Relaxed structures from a DFT study of BCl3 adsorbed on amorphous SiO2 with 4.1 OH per nm²

They can include metastable forms and reference structures, such as a clean host or a free molecule. Learned potentials proposed many of the starting structures, and made any amorphous part.

A slab (BCl3H12O60Si29), relaxed in r2SCAN+rVV10 with the first 34 atoms held:
105
Lattice="12.0481 0 0 -0.1842 12.0409 0 0 0 32" pbc="T T F"
H 6.495 8.504 5
H 1.397 2.37 5.221
H 5.891 4.253 5.189
H 11.44 11.547 5.236
O 0.269 11.591 5.618
O 0.771 2.226 5.933
O 8.161 3.645 6.092
H 10.633 4.226 6.212
Si 6.606 3.958 6.436
Si 6.571 8.685 6.449
Si 0.771 0.764 6.654
O 7.192 10.182 6.744
H 2.94 4.14 6.884
Si 9.444 3.98 7.027
O 5.941 2.668 7.147
O 7.549 7.546 7.092
O 5.076 8.57 7.086
O 2.237 0.405 7.21
O 6.488 5.182 7.481
O 9.145 0.083 7.704
O 11.695 0.874 7.784
O 9.067 5.368 7.81
O 3.884 10.753 7.875
O 9.703 2.679 7.951
Si 7.654 6.183 7.968
Si 7.948 10.878 8
Si 3.326 0.06 8.346
Si 10.2 1.178 8.301
Si 4.285 9.267 8.312
O 8.806 9.659 8.647
O 2.967 8.441 8.835
O 6.863 11.426 9.101
O 5.329 9.28 9.562
O 2.308 11.819 9.685
Si 3.008 4.296 8.33
O 3.002 5.891 8.465
O 4.473 1.166 8.663
Si 5.359 2.521 8.664
O 4.383 3.753 8.985
O 1.808 3.577 9.149
O 7.332 6.412 9.542
Si 2.841 7.022 9.577
O 6.529 2.648 9.802
O 10.339 1.079 9.902
Si 9.202 9.476 10.214
O 1.399 6.79 10.282
O 10.697 9.978 10.475
O 11.744 3.248 10.551
O 4.128 7.033 10.579
O 9.066 3.184 10.738
Si 1.311 3.302 10.67
O 8.998 7.966 10.73
Si 7.106 11.486 10.709
Si 10.465 2.345 10.912
Si 4.951 8.406 10.913
O 7.935 0.875 11.045
Si 7.632 2.454 10.969
Si 7.65 7.094 10.966
Si 2.007 0.28 11.139
O 8.192 10.376 11.097
O 1.968 1.912 11.221
O 0.323 11.793 11.334
O 6.402 8.006 11.48
O 1.699 4.57 11.629
Si 1.162 6.11 11.745
O 5.867 11.323 11.743
Si 11.458 10.552 11.779
O 3.974 9.261 11.866
O 7.918 6.078 12.198
O 11.691 6.134 12.323
O 0.281 9.307 12.313
O 2.736 11.604 12.271
O 10.692 1.811 12.409
O 7.215 2.809 12.509
O 1.952 7.145 12.728
O 10.411 11.187 12.858
Si 3.342 10.265 12.97
Si 1.151 8.427 13.37
Si 5.912 11.336 13.393
Si 10.358 0.64 13.471
Si 8.136 6.546 13.745
O 8.767 0.854 13.789
Si 7.465 1.809 13.77
O 6.21 0.825 13.908
Si 11.257 6.452 13.884
O 2.274 9.465 13.894
O 4.541 10.725 13.94
O 9.7 6.853 13.952
O 7.127 10.408 13.951
H 7.982 10.843 14.05
H 7.25 8.669 14.097
O 7.207 7.715 14.293
O 0.086 7.75 14.385
O 7.664 5.271 14.695
O 11.246 0.727 14.799
H 7.622 3.928 14.761
O 11.593 5.146 14.755
O 7.58 2.885 15.027
H 10.966 4.759 15.378
H 11.012 1.395 15.46
H 7.343 5.516 15.579
B 8.011 2.684 16.478
Cl 9.861 3.07 16.552
Cl 7.689 0.969 16.95
Cl 7.095 3.927 17.468

A slab (BCl3H12O60Si29), relaxed in r2SCAN+rVV10 with the first 34 atoms held:
105
Lattice="12.0481 0 0 -0.1842 12.0409 0 0 0 32" pbc="T T F"
H 6.495 8.504 5
H 1.397 2.37 5.221
H 5.891 4.253 5.189
H 11.44 11.547 5.236
O 0.269 11.591 5.618
O 0.771 2.226 5.933
O 8.161 3.645 6.092
H 10.633 4.226 6.212
Si 6.606 3.958 6.436
Si 6.571 8.685 6.449
Si 0.771 0.764 6.654
O 7.192 10.182 6.744
H 2.94 4.14 6.884
Si 9.444 3.98 7.027
O 5.941 2.668 7.147
O 7.549 7.546 7.092
O 5.076 8.57 7.086
O 2.237 0.405 7.21
O 6.488 5.182 7.481
O 9.145 0.083 7.704
O 11.695 0.874 7.784
O 9.067 5.368 7.81
O 3.884 10.753 7.875
O 9.703 2.679 7.951
Si 7.654 6.183 7.968
Si 7.948 10.878 8
Si 3.326 0.06 8.346
Si 10.2 1.178 8.301
Si 4.285 9.267 8.312
O 8.806 9.659 8.647
O 2.967 8.441 8.835
O 6.863 11.426 9.101
O 5.329 9.28 9.562
O 2.308 11.819 9.685
Si 3.007 4.297 8.331
O 2.998 5.892 8.466
O 4.473 1.166 8.662
Si 5.361 2.52 8.666
O 4.38 3.751 8.985
O 1.804 3.588 9.158
O 7.311 6.423 9.531
Si 2.847 7.022 9.579
O 6.528 2.646 9.807
O 10.337 1.081 9.903
Si 9.204 9.472 10.213
O 1.409 6.793 10.296
O 10.698 9.974 10.487
O 11.733 3.255 10.556
O 4.136 7.03 10.577
Si 1.3 3.305 10.675
O 8.993 7.96 10.715
Si 7.106 11.481 10.707
O 9.056 3.172 10.774
Si 10.46 2.34 10.925
Si 4.956 8.406 10.914
Si 7.615 2.449 10.993
Si 7.645 7.088 10.957
Si 2.014 0.28 11.143
O 7.926 0.87 11.052
O 8.201 10.376 11.099
O 1.958 1.913 11.221
O 0.338 11.777 11.357
O 6.404 8.004 11.494
O 1.687 4.569 11.648
O 5.871 11.286 11.733
Si 1.176 6.117 11.759
Si 11.447 10.554 11.796
O 3.961 9.257 11.854
O 7.919 6.031 12.146
O 0.261 9.297 12.334
O 2.766 11.621 12.269
O 10.725 1.794 12.411
O 11.709 6.146 12.356
O 7.163 2.793 12.523
O 1.966 7.156 12.741
O 10.394 11.193 12.868
Si 3.364 10.277 12.963
Si 1.18 8.451 13.373
Si 5.947 11.265 13.386
Si 10.339 0.651 13.49
Si 8.237 6.433 13.697
O 9.691 7.159 13.727
H 8.034 10.48 13.685
O 8.76 0.911 13.786
Si 7.416 1.797 13.791
Si 11.199 6.615 13.846
O 6.211 0.754 13.893
O 2.285 9.496 13.891
O 7.12 10.271 13.908
O 4.566 10.681 13.944
H 7.029 8.282 14.2
O 7.107 7.333 14.377
O 0.138 7.779 14.425
O 8.381 5.031 14.546
O 11.215 0.743 14.826
H 7.678 3.826 14.837
O 11.132 5.34 14.852
H 9.24 4.913 14.998
O 7.404 2.844 15.086
H 10.886 1.329 15.525
H 11.805 5.171 15.513
B 7.822 2.543 16.559
Cl 9.675 2.933 16.627
Cl 7.522 0.785 16.877
Cl 6.903 3.691 17.602
